Relaxed crystal structures

PuB2 (P6/mmm), relaxed in r2SCAN:
{"group": "P6/mmm", "cell": {"a": 3.183, "c": 4.03}, "sites": [["Pu", "1a", 0, 0, 0], ["B", "2d", "1/3", "2/3", 0.5]]}
